Relaxed point defects in BiIn3S4 (Cc)

Each is one defect in a periodic cell, named by the atoms that it adds and removes. Nearby atoms may have rearranged, and its site needn't be the most stable one. Unless it was free, the lattice is the bulk crystal's, which may come from another functional.

One interstitial F atom (Bi6FIn18S24, charge -1), loosely relaxed in r2SCAN+rVV10:
49
Lattice="4.866 -3.5739 8.4573 -1.8342 7.1478 8.5003 -8.5344 -3.5739 8.5433" pbc="T T T"
Bi -0.942 -0.535 4.164
S -1.876 -1.898 6.214
In 2.624 -2.731 6.642
In -3.994 0.797 6.69
In -0.866 2.855 6.722
S 1.237 -0.62 6.907
Bi -1.752 0.65 8.516
S -3.681 -1.955 9.043
S 0.316 -2.849 9.106
In 1.676 -0.615 9.512
S -6.438 0.778 9.611
In -5.01 3.016 9.679
S 3.82 -1.64 10.497
S -2.826 1.94 10.521
In -1.718 -2.676 10.728
In 1.566 -4.239 10.906
In -4.955 -0.783 10.898
In -1.929 4.391 10.885
S -6.366 -2.861 11.328
S 0.343 0.638 11.351
F 0.169 -2.914 11.951
Bi -2.664 -0.583 12.647
S -4.477 -5.166 13.405
S 2.305 -1.547 13.433
S -4.513 2.024 13.393
In -5.842 -2.964 13.828
S -0.59 2.816 13.816
S -7.268 -0.717 13.878
In 0.85 0.574 13.891
In -5.872 4.15 13.97
S -0.649 -4.466 14.182
S -3.712 -1.92 14.68
S 2.976 1.689 14.702
In -5.785 0.781 15.203
In -2.736 2.856 15.163
In -2.856 -4.31 15.31
S -0.584 -0.725 15.524
S -7.284 2.787 15.606
Bi -3.706 -6.565 17.047
Bi -3.545 0.661 17.017
S -5.512 -2.021 17.611
S 1.145 1.581 17.586
S -8.245 0.766 18.137
In -6.769 3.005 18.125
S -4.589 2.022 18.997
In -3.751 -2.784 19.436
In -6.839 -0.837 19.435
S -1.528 0.739 19.885
Bi -4.57 -0.526 21.226

One interstitial F atom (Bi6FIn18S24, charge +1), loosely relaxed in r2SCAN+rVV10:
49
Lattice="4.866 -3.5739 8.4573 -1.8342 7.1478 8.5003 -8.5344 -3.5739 8.5433" pbc="T T T"
Bi -0.964 -0.45 4.201
S -1.962 -1.866 6.237
In -0.968 2.806 6.72
In 2.68 -2.685 6.782
In -4.054 0.822 6.8
S 1.217 -0.639 7.15
Bi -1.791 0.649 8.604
S -3.665 -2.047 9.174
S 0.262 -2.827 9.582
S 0.269 4.31 9.592
In 1.682 -0.662 9.725
S -6.41 0.759 9.729
In -4.986 2.992 9.705
S 3.877 -1.613 10.561
S -2.822 1.983 10.597
In 1.661 -4.397 10.889
In -1.909 -2.886 10.913
In -1.919 4.456 10.892
In -4.955 -0.833 10.996
In 1.638 2.787 11.023
S -6.402 -2.88 11.44
S 0.298 0.664 11.382
Bi -2.681 -0.686 12.778
S 2.154 -1.606 13.413
S -4.607 1.983 13.424
S -4.527 -5.12 13.474
S -0.436 2.918 13.765
S -0.643 -4.283 13.914
S -7.34 -0.725 13.915
In 0.806 0.555 13.938
In -5.917 -2.963 13.971
In -5.99 4.211 13.963
In -2.715 3.056 14.516
S -3.758 -1.934 14.821
S 2.923 1.634 14.791
In -2.794 -4.342 15.254
In -5.934 0.83 15.268
S -0.647 -0.691 15.596
S -7.343 2.877 15.632
F -2.634 1.938 16.276
Bi -3.608 -6.52 17.104
Bi -3.844 0.159 17.102
S 1.165 1.589 17.589
S -5.43 -1.95 17.802
In -6.825 2.944 18.237
S -4.684 1.83 19.027
In -3.672 -2.797 19.642
S -1.56 0.701 19.876
Bi -4.643 -0.533 21.343

One interstitial F atom (Bi6FIn18S24, atomic moments summing to 0.6 μB), loosely relaxed in r2SCAN+rVV10:
49
Lattice="4.866 -3.5739 8.4573 -1.8342 7.1478 8.5003 -8.5344 -3.5739 8.5433" pbc="T T T"
Bi -0.96 -0.537 4.219
S -1.865 -1.979 6.234
In 2.64 -2.716 6.586
In -3.979 0.843 6.698
In -0.877 2.879 6.697
S 1.231 -0.624 6.897
Bi -1.718 0.688 8.502
S 0.365 -2.886 9.082
S -3.644 -1.962 9.131
In 1.69 -0.603 9.493
S -6.459 0.802 9.578
In -4.996 3.032 9.661
S 3.811 -1.658 10.47
S -2.815 1.95 10.512
In -1.686 -2.733 10.595
In -5.072 -0.791 10.887
In -1.927 4.415 10.917
In 1.522 -4.236 10.98
S -6.417 -2.881 11.316
S 0.334 0.616 11.328
F -0.001 -2.871 11.937
Bi -2.844 -0.357 12.642
S -4.477 -5.12 13.369
S 2.295 -1.531 13.404
S -4.395 1.894 13.431
In -5.854 -2.943 13.827
S -0.584 2.828 13.773
S -7.27 -0.696 13.87
In 0.855 0.587 13.866
In -5.865 4.151 13.993
S -0.604 -4.461 14.234
S -3.716 -1.874 14.639
S 2.976 1.696 14.715
In -5.76 0.718 15.25
In -2.657 2.812 15.227
In -2.858 -4.304 15.278
S -0.586 -0.696 15.505
S -7.206 2.768 15.619
Bi -3.718 -6.57 17.003
Bi -3.514 0.622 17.048
S -5.511 -2.007 17.586
S 1.146 1.613 17.627
S -8.243 0.763 18.158
In -6.767 2.959 18.18
S -4.56 2.007 19.019
In -3.777 -2.798 19.404
In -6.834 -0.86 19.438
S -1.503 0.682 19.949
Bi -4.563 -0.557 21.224
